Relaxed point defects in Ni7PtSi8 (P-1)

Each is one defect in a periodic cell, named by the atoms that it adds and removes. Nearby atoms may have rearranged, and its site needn't be the most stable one. Unless it was free, the lattice is the bulk crystal's, which may come from another functional.

Se in place of one Ni atom (Ni27Pt4SeSi32), relaxed in r2SCAN:
64
Lattice="-4.1587 3.8313 -6.7451 4.1483 -3.8359 -6.7494 -7.0043 -7.6241 -0.0017" pbc="T T T"
Si -3.34 -2.81 -12.661
Si -6.784 -6.636 -12.567
Si -3.769 -4.788 -10.961
Ni -2.631 -1.22 -10.977
Ni -6.027 -4.993 -10.917
Ni -4.825 -2.647 -10.922
Si -0.396 -0.946 -10.869
Ni -1.374 1.171 -10.934
Si -6.556 -6.682 -9.498
Si -2.213 -7.231 -9.355
Si -2.972 0.422 -9.393
Ni -5.689 -8.821 -9.343
Ni -4.369 -6.402 -9.325
Ni -2.164 -4.977 -9.296
Si 1.273 -3.477 -9.282
Si -6.385 -3.39 -9.266
Si -3.216 -2.871 -9.316
Ni -0.953 -2.654 -9.308
Si -4.233 -8.029 -7.687
Si -4.863 -0.385 -7.672
Pt -1.902 -8.869 -7.595
Ni -0.663 -6.462 -7.621
Se -7.808 -6.244 -7.601
Ni 1.592 -5.011 -7.616
Ni -5.926 -4.888 -7.638
Si -3.706 -4.745 -7.629
Si -0.638 -4.207 -7.587
Si -8.716 -4.022 -7.577
Ni -4.835 -2.652 -7.602
Ni 2.813 -2.685 -7.602
Si -0.113 -1.387 -7.588
Pt -2.534 -1.18 -7.588
Pt -4.391 -6.437 -5.91
Ni -2.152 -4.96 -5.89
Si 1.289 -3.477 -5.905
Si -6.369 -3.41 -5.933
Si -3.241 -2.861 -5.869
Ni -0.965 -2.66 -5.857
Ni -6.364 -1.162 -5.885
Pt -5.131 1.227 -5.931
Si -2.086 -7.246 -5.834
Ni -8.604 -2.585 -5.834
Ni 1.307 -1.216 -5.842
Si -2.858 0.38 -5.765
Ni -9.931 -4.874 -5.724
Si -6.682 -6.725 -5.644
Ni -6.055 -4.989 -4.244
Si -3.778 -4.733 -4.185
Si -8.25 -4.183 -4.233
Si -0.662 -4.203 -4.198
Ni -4.827 -2.66 -4.218
Ni -2.606 -1.252 -4.163
Si -0.385 -1.024 -4.25
Si -4.788 -0.42 -4.174
Ni -1.378 1.179 -4.198
Si -4.081 -8.06 -4.124
Ni -5.792 -8.735 -2.675
Si -6.753 -6.646 -2.618
Ni -4.442 -6.413 -2.572
Ni -2.192 -4.963 -2.555
Si -3.23 -2.811 -2.509
Ni -0.974 -2.583 -2.534
Si -0.227 -0.943 -0.874
Si -3.695 -4.811 -0.848

Se in place of one Pt atom (Ni28Pt3SeSi32), relaxed in r2SCAN:
64
Lattice="-4.1587 3.8313 -6.7451 4.1483 -3.8359 -6.7494 -7.0043 -7.6241 -0.0017" pbc="T T T"
Si -6.744 -6.659 -12.616
Si -3.341 -2.805 -12.642
Ni -6.062 -5.039 -10.927
Si -3.799 -4.831 -10.949
Ni -4.835 -2.676 -10.934
Ni -2.578 -1.219 -10.927
Si -0.311 -0.933 -10.892
Ni -1.291 1.173 -10.93
Si -2.962 0.53 -9.51
Si -3.178 -2.916 -9.373
Ni -0.864 -2.687 -9.371
Ni -5.68 -8.824 -9.331
Si -2.249 -7.227 -9.343
Ni -4.443 -6.407 -9.299
Ni -2.161 -4.985 -9.27
Si -6.371 -3.453 -9.263
Si 1.319 -3.497 -9.313
Si -6.689 -6.643 -9.249
Si -4.248 -8.041 -7.678
Si -5.147 -0.351 -7.667
Pt -1.9 -8.837 -7.591
Ni -8.263 -6.417 -7.621
Ni -0.648 -6.433 -7.622
Ni -6.064 -5.007 -7.607
Ni 1.576 -5.02 -7.605
Si -3.765 -4.724 -7.623
Si -8.283 -4.158 -7.578
Si -0.638 -4.143 -7.588
Ni -4.803 -2.663 -7.601
Ni 2.799 -2.69 -7.603
Si -0.139 -1.226 -7.589
Se -2.621 -0.783 -7.612
Ni -5.682 -8.841 -5.852
Si -6.806 -6.652 -5.92
Pt -4.451 -6.436 -5.912
Ni -2.145 -4.973 -5.912
Ni -9.836 -4.89 -5.891
Si 1.322 -3.483 -5.876
Si -6.365 -3.445 -5.917
Ni -8.586 -2.597 -5.874
Ni -6.357 -1.19 -5.855
Pt -5.126 1.229 -5.881
Si -2.121 -7.247 -5.828
Si -3.202 -2.908 -5.806
Ni -0.877 -2.68 -5.805
Si -2.809 0.501 -5.673
Ni -8.281 -6.431 -4.182
Ni -6.093 -5.01 -4.226
Si -3.814 -4.766 -4.193
Si -8.279 -4.154 -4.216
Si -0.636 -4.247 -4.196
Ni -4.844 -2.686 -4.195
Ni -2.538 -1.248 -4.236
Si -0.294 -0.989 -4.234
Si -4.742 -0.467 -4.18
Si -4.094 -8.039 -4.141
Si -6.702 -6.665 -2.565
Ni -2.205 -5.013 -2.602
Ni -0.98 -2.581 -2.585
Ni -5.685 -8.737 -2.53
Ni -4.414 -6.428 -2.53
Si -3.226 -2.8 -2.534
Si -0.283 -0.941 -0.878
Si -3.691 -4.819 -0.847

Se in place of one Si atom (Ni28Pt4SeSi31), relaxed in r2SCAN:
64
Lattice="-4.1587 3.8313 -6.7451 4.1483 -3.8359 -6.7494 -7.0043 -7.6241 -0.0017" pbc="T T T"
Si -3.323 -2.807 -12.661
Si -6.751 -6.653 -12.602
Si -3.803 -4.822 -10.966
Ni -4.812 -2.638 -10.955
Ni -2.597 -1.199 -10.972
Ni -6.067 -5.028 -10.917
Si -0.327 -0.949 -10.909
Ni -1.331 1.161 -10.944
Si -2.252 -7.22 -9.354
Si -2.913 0.412 -9.36
Ni -5.694 -8.813 -9.32
Si -6.692 -6.658 -9.288
Ni -4.45 -6.402 -9.299
Ni -2.192 -4.973 -9.286
Si 1.279 -3.462 -9.279
Si -6.308 -3.404 -9.325
Si -3.212 -2.869 -9.327
Ni -0.931 -2.627 -9.276
Si -4.238 -8.04 -7.679
Si -4.888 -0.39 -7.674
Pt -1.9 -8.839 -7.596
Ni -0.661 -6.448 -7.626
Ni -6.048 -4.982 -7.624
Ni 1.569 -5.019 -7.611
Si -3.779 -4.757 -7.63
Se -8.332 -4.23 -7.575
Si -0.65 -4.192 -7.587
Ni -4.853 -2.668 -7.6
Ni 2.803 -2.686 -7.602
Pt -2.562 -1.202 -7.591
Si -0.184 -1.038 -7.597
Ni -1.266 1.112 -7.622
Si -6.803 -6.676 -5.886
Pt -4.458 -6.431 -5.916
Ni -2.178 -4.957 -5.897
Si 1.286 -3.459 -5.908
Si -6.295 -3.405 -5.866
Si -3.235 -2.859 -5.861
Ni -0.941 -2.631 -5.887
Ni -6.362 -1.167 -5.881
Ni 1.3 -1.207 -5.87
Pt -5.115 1.207 -5.91
Si -2.127 -7.241 -5.826
Ni -9.871 -4.933 -5.827
Ni -8.587 -2.562 -5.832
Si -2.786 0.393 -5.809
Si -4.108 -8.046 -4.158
Ni -6.097 -5.001 -4.239
Si -3.811 -4.762 -4.175
Si -8.292 -4.164 -4.202
Si -0.645 -4.19 -4.224
Ni -4.813 -2.648 -4.182
Ni -2.562 -1.223 -4.183
Si -0.312 -1.014 -4.228
Ni -1.32 1.169 -4.188
Si -4.768 -0.405 -4.141
Ni -5.726 -8.789 -2.594
Si -6.714 -6.665 -2.584
Ni -4.414 -6.393 -2.57
Ni -2.19 -4.976 -2.565
Ni -0.954 -2.601 -2.555
Si -3.206 -2.802 -2.52
Si -3.695 -4.779 -0.851
Si -0.3 -0.945 -0.885
